Relaxed surfaces of RuOs (P-6m2)

Miller indices refer to the conventional cell with roughly a = 2.7 Å, c = 4.3 Å. A slab's termination, or an adsorbate's site, needn't be the most stable one. Unless it was free, the lattice is the bulk crystal's, which may come from another functional.

A (0001) slab (2 Os and 2 Ru atoms), relaxed in RPBE with the first 2 atoms held:
4
Lattice="2.7475 0 0 -1.3737 2.3794 0 0 0 20.93" pbc="T T F"
Ru 0 0 6.042
Os 0 1.586 8.13
Ru 0 0 10.315
Os 0 1.586 12.415

A (0001) slab with CO added as an adsorbate (1 C, 1 O, 8 Os and 8 Ru atoms), relaxed in RPBE with the first 8 atoms held:
18
Lattice="5.4949 0 0 -2.7475 4.7587 0 0 0 20.93" pbc="T T F"
Ru 0 0 6.042
Ru 2.747 0 6.042
Ru -1.374 2.379 6.042
Ru 1.374 2.379 6.042
Os 0 1.586 8.13
Os 2.747 1.586 8.13
Os -1.374 3.966 8.13
Os 1.374 3.966 8.13
Ru 2.751 0.001 10.308
Ru 5.492 0.001 10.308
Ru 1.374 2.379 10.29
Ru 4.121 2.375 10.308
Os -0.005 1.582 12.385
Os 2.752 1.582 12.385
Os 1.374 3.969 12.385
Os -1.374 3.964 12.587
C -1.374 3.965 14.493
O -1.374 3.965 15.657

A (0001) slab with CO added as an adsorbate (1 C, 1 O, 8 Os and 8 Ru atoms), relaxed in RPBE with the first 8 atoms held:
18
Lattice="5.4949 0 0 -2.7475 4.7587 0 0 0 20.93" pbc="T T F"
Os 0 1.586 6.028
Os 2.747 1.586 6.028
Os -1.374 3.966 6.028
Os 1.374 3.966 6.028
Ru 0 0 8.13
Ru 2.747 0 8.13
Ru -1.374 2.379 8.13
Ru 1.374 2.379 8.13
Os 0.006 1.582 10.31
Os 2.739 1.582 10.31
Os -1.375 3.974 10.31
Os 1.372 3.966 10.307
Ru 2.745 0.001 12.386
Ru 5.493 0 12.386
Ru 1.371 2.378 12.386
Ru 4.119 2.379 12.498
C 4.117 2.379 14.404
O 4.114 2.378 15.568
